Relaxed structures: P63/mmc PtSb(10-10) on Pa-3 CuS2(100)

6 cells of PtSb(10-10) on 4 of CuS2(100), with [1-210] along [011]; the film is strained by −1.6% and −2.1% in the plane and +2.1% along its normal. The learned potential PET-MAD placed the film on the substrate, for up to three pairs of terminations. DFT then relaxed up to 6 Å on each side of the interface, with the rest of the substrate held and the rest of the film rigid, and the same atoms of each slab alone.

The interface (32 Cu, 48 Pt, 64 S and 48 Sb atoms), relaxed in r2SCAN+rVV10:
192
Lattice="5.7607 5.7607 0 -11.5214 11.5214 0 0 0 38.4" pbc="T T F"
S -0.616 0.732 6.562
S -2.267 3.613 6.563
S 3.494 3.613 6.563
S -6.376 6.493 6.562
S -0.616 6.493 6.562
S -8.028 9.374 6.563
S -2.267 9.374 6.563
S -6.376 12.254 6.562
Cu -0.111 2.946 7.356
Cu -2.778 5.828 7.357
Cu 2.983 5.828 7.357
Cu -5.872 8.707 7.356
Cu -0.111 8.707 7.356
Cu -8.539 11.588 7.357
Cu -2.778 11.588 7.357
Cu -5.872 14.468 7.356
S 2.281 2.369 7.629
S -5.165 5.249 7.63
S 0.596 5.249 7.63
S -3.48 8.13 7.629
S 2.281 8.13 7.629
S -10.926 11.009 7.63
S -5.165 11.009 7.63
S -3.48 13.89 7.629
S -0.605 2.273 9.537
S -2.277 5.155 9.537
S 3.484 5.155 9.537
S -6.365 8.034 9.537
S -0.605 8.034 9.537
S -8.037 10.916 9.537
S -2.277 10.916 9.537
S -6.365 13.795 9.537
Cu 2.853 2.876 10.038
Cu -5.736 5.757 10.038
Cu 0.025 5.757 10.038
Cu -2.908 8.636 10.038
Cu 2.853 8.636 10.038
Cu -11.496 11.518 10.038
Cu -5.736 11.518 10.038
Cu -2.908 14.397 10.038
S 0.588 3.47 10.661
S -3.468 6.351 10.662
S 2.293 6.351 10.662
S -5.172 9.23 10.661
S 0.588 9.23 10.661
S -9.229 12.112 10.662
S -3.468 12.112 10.662
S -5.172 14.991 10.661
S -2.314 3.467 12.306
S 5.17 6.327 12.324
S -0.602 6.36 12.305
S -8.058 14.969 12.322
S -6.351 6.385 12.408
S -8.037 9.239 12.413
S -2.299 9.266 12.393
S -6.334 12.113 12.404
Cu -0.041 2.856 12.905
Cu 2.897 5.744 12.927
Cu -2.876 5.777 12.944
Cu -5.766 8.662 13.025
Cu -0.032 8.666 12.958
Cu -8.613 11.514 12.975
Cu -2.862 11.546 13.013
Cu -5.774 14.392 12.963
S 0.599 5.153 13.395
S 2.249 8.047 13.43
S -9.26 13.78 13.438
S -5.166 5.188 13.532
S -10.915 10.915 13.464
S -3.473 8.092 13.561
S -5.16 10.945 13.577
S -3.466 13.828 13.571
S -0.625 2.301 15.22
S -2.235 5.19 15.24
S 3.461 5.208 15.275
S -0.563 8.069 15.341
S -6.435 13.879 15.305
S -8.074 11.009 15.424
S -2.248 11.005 15.42
S -6.355 8.122 15.466
Cu 2.782 2.894 15.632
Cu 0.048 5.783 15.567
Cu 2.855 8.654 15.605
Cu 0.033 0.066 15.663
Cu -5.67 5.769 15.787
Cu -2.871 8.705 15.815
Cu -5.713 11.596 15.848
Cu -2.971 14.49 15.833
S 0.624 3.579 16.26
S -3.434 6.41 16.33
S 2.211 6.445 16.292
S 0.722 9.238 16.429
S -5.275 15.162 16.398
S -5.13 9.338 16.539
S -3.466 12.226 16.52
S -9.305 12.252 16.495
Sb -1.346 1.859 18.619
Sb -5.361 5.815 18.609
Sb -2.322 8.621 18.573
Sb -8.909 9.435 18.589
Sb -6.179 12.383 18.551
Sb 1.561 4.743 18.724
Pt -2.836 6.2 19.782
Pt -4.718 8.136 19.814
Pt 0.098 9.103 19.793
Pt -8.578 11.917 19.775
Pt -3.788 12.866 19.806
Pt -5.656 14.804 19.776
Pt 1.016 2.323 19.921
Pt -0.876 4.271 19.872
Pt 3.942 5.233 19.893
Pt 2.025 7.164 19.923
Pt -6.632 10.047 19.868
Pt -1.881 10.947 19.884
Sb -3.28 3.822 20.922
Sb -0.429 6.698 20.898
Sb -7.137 7.621 20.938
Sb -10.94 11.42 20.934
Sb -8.057 14.316 20.903
Sb -4.261 10.505 20.983
Sb 0.071 3.311 22.232
Sb 2.961 6.174 22.24
Sb -3.774 7.147 22.171
Sb -0.867 10.006 22.195
Sb -7.63 11 22.187
Sb -4.729 13.859 22.166
Pt -0.396 0.897 23.412
Pt -2.329 2.829 23.414
Pt 2.477 3.775 23.429
Pt -4.235 4.745 23.382
Pt 0.547 5.712 23.421
Pt -6.172 6.667 23.403
Pt -1.368 7.607 23.358
Pt -8.084 8.575 23.383
Pt -3.288 9.546 23.414
Pt -10.018 10.494 23.396
Pt -5.213 11.463 23.417
Pt -7.134 13.396 23.355
Sb -1.847 5.222 24.66
Sb 1.033 8.102 24.66
Sb -5.688 9.062 24.66
Sb -2.807 11.942 24.66
Sb -9.528 12.902 24.66
Sb -6.648 15.783 24.66
Sb -1.367 1.861 25.826
Sb 1.514 4.742 25.826
Sb -5.207 5.702 25.826
Sb -2.327 8.582 25.826
Sb -9.047 9.542 25.826
Sb -6.167 12.423 25.826
Pt 1.033 2.342 27.067
Pt -0.883 4.259 27.068
Pt 3.913 5.223 27.067
Pt -2.807 6.183 27.067
Pt 1.997 7.14 27.068
Pt -4.724 8.1 27.068
Pt 0.073 9.063 27.067
Pt -6.648 10.023 27.067
Pt -1.843 10.98 27.068
Pt -8.564 11.94 27.068
Pt -3.768 12.903 27.067
Pt -5.684 14.821 27.068
Sb -3.286 3.779 28.288
Sb -0.406 6.659 28.288
Sb -7.127 7.619 28.288
Sb -4.246 10.5 28.288
Sb -10.967 11.46 28.288
Sb -8.087 14.34 28.288
Sb 0.077 3.298 29.514
Sb 2.957 6.178 29.514
Sb -3.763 7.138 29.514
Sb -0.883 10.019 29.514
Sb -7.604 10.979 29.514
Sb -4.723 13.859 29.514
Pt -0.398 0.889 30.637
Pt -2.328 2.82 30.635
Pt 2.483 3.769 30.637
Pt -4.238 4.729 30.637
Pt 0.553 5.7 30.635
Pt -6.168 6.661 30.635
Pt -1.358 7.609 30.637
Pt -8.079 8.57 30.637
Pt -3.288 9.541 30.635
Pt -10.008 10.501 30.635
Pt -5.198 11.45 30.637
Pt -7.128 13.382 30.635
Sb -1.841 5.216 31.903
Sb 1.039 8.096 31.903
Sb -5.682 9.056 31.903
Sb -2.801 11.937 31.903
Sb -9.522 12.897 31.903
Sb -6.642 15.777 31.903

The strained slab of P63/mmc PtSb(10-10) alone (48 Pt and 48 Sb atoms), relaxed in r2SCAN+rVV10:
96
Lattice="5.7607 5.7607 0 -11.5214 11.5214 0 0 0 26.88" pbc="T T F"
Sb -1.381 1.855 6.804
Sb 1.5 4.736 6.804
Sb -5.221 5.696 6.804
Sb -2.341 8.576 6.804
Sb -9.062 9.536 6.804
Sb -6.181 12.416 6.804
Pt 1.014 2.341 8.038
Pt -0.895 4.25 8.038
Pt 3.895 5.221 8.038
Pt -2.826 6.181 8.038
Pt 1.985 7.13 8.038
Pt -4.735 8.09 8.038
Pt 0.054 9.062 8.038
Pt -6.667 10.022 8.038
Pt -1.855 10.971 8.038
Pt -8.576 11.931 8.038
Pt -3.786 12.902 8.038
Pt -5.695 14.811 8.038
Sb -3.301 3.776 9.11
Sb -0.42 6.656 9.11
Sb -7.141 7.616 9.11
Sb -4.261 10.496 9.11
Sb -10.982 11.456 9.11
Sb -8.101 14.337 9.11
Sb 0.06 3.296 10.406
Sb 2.94 6.176 10.406
Sb -3.781 7.136 10.406
Sb -0.9 10.017 10.406
Sb -7.621 10.977 10.406
Sb -4.741 13.857 10.406
Pt -0.415 0.89 11.588
Pt -2.346 2.821 11.589
Pt 2.465 3.771 11.588
Pt -4.256 4.731 11.588
Pt 0.534 5.702 11.589
Pt -6.187 6.662 11.589
Pt -1.375 7.611 11.588
Pt -8.096 8.571 11.588
Pt -3.306 9.542 11.589
Pt -10.027 10.502 11.589
Pt -5.216 11.452 11.589
Pt -7.147 13.383 11.589
Sb -1.861 5.217 12.856
Sb 1.019 8.097 12.856
Sb -5.702 9.057 12.856
Sb -2.821 11.938 12.856
Sb -9.542 12.898 12.856
Sb -6.662 15.778 12.856
Sb -1.38 1.857 14.023
Sb 1.5 4.737 14.023
Sb -5.221 5.697 14.023
Sb -2.341 8.578 14.023
Sb -9.061 9.538 14.023
Sb -6.181 12.418 14.023
Pt 1.019 2.338 15.263
Pt -0.897 4.255 15.264
Pt 3.899 5.218 15.263
Pt -2.821 6.178 15.263
Pt 1.983 7.135 15.264
Pt -4.738 8.095 15.264
Pt 0.059 9.058 15.263
Pt -6.662 10.018 15.263
Pt -1.857 10.976 15.264
Pt -8.578 11.936 15.264
Pt -3.781 12.899 15.263
Pt -5.698 14.816 15.264
Sb -3.3 3.774 16.484
Sb -0.42 6.655 16.484
Sb -7.141 7.615 16.484
Sb -4.26 10.495 16.484
Sb -10.981 11.455 16.484
Sb -8.101 14.336 16.484
Sb 0.063 3.293 17.711
Sb 2.944 6.174 17.711
Sb -3.777 7.134 17.711
Sb -0.897 10.014 17.711
Sb -7.618 10.974 17.711
Sb -4.737 13.854 17.711
Pt -0.412 0.884 18.833
Pt -2.341 2.816 18.831
Pt 2.469 3.764 18.833
Pt -4.252 4.724 18.833
Pt 0.539 5.696 18.831
Pt -6.182 6.656 18.831
Pt -1.372 7.605 18.833
Pt -8.092 8.565 18.833
Pt -3.302 9.536 18.831
Pt -10.022 10.496 18.831
Pt -5.212 11.445 18.833
Pt -7.142 13.377 18.831
Sb -1.855 5.211 20.099
Sb 1.025 8.091 20.099
Sb -5.696 9.051 20.099
Sb -2.815 11.932 20.099
Sb -9.536 12.892 20.099
Sb -6.656 15.772 20.099
